Relaxed surfaces of BaSrS2 (P4/mmm)

Miller indices refer to the conventional cell with roughly a = 4.4 Å, c = 6.2 Å. A slab's termination, or an adsorbate's site, needn't be the most stable one. Unless it was free, the lattice is the bulk crystal's, which may come from another functional.

A (110) slab (5 Ba, 10 S and 5 Sr atoms), relaxed in r2SCAN:
20
Lattice="6.252 0 0 0 6.2534 0 0 0 28.3068" pbc="T T F"
Ba 0 0 7.839
S 0 3.127 7.844
S 3.126 0 8.077
Sr 3.126 3.127 8.121
S 0 0 10.979
Ba 0 3.127 11.005
Sr 3.126 0 11.057
S 3.126 3.127 11.087
Ba 0 0 14.153
S 3.126 0 14.153
S 0 3.127 14.153
Sr 3.126 3.127 14.153
Sr 3.126 0 17.25
S 3.126 3.127 17.219
S 0 0 17.328
Ba 0 3.127 17.302
S 3.126 0 20.23
Sr 3.126 3.127 20.186
Ba 0 0 20.468
S 0 3.127 20.463

A (001) slab (2 Ba, 4 S and 2 Sr atoms), relaxed in r2SCAN with the first 4 atoms held:
8
Lattice="4.4218 0 0 0 4.4218 0 0 0 25.1779" pbc="T T F"
S 0 0 11.026
Sr 2.211 2.211 11.026
Ba 0 0 14.152
S 2.211 2.211 14.152
Ba 0 0 7.949
S 2.211 2.211 8.021
Sr 2.211 2.211 17.173
S 0 0 17.286
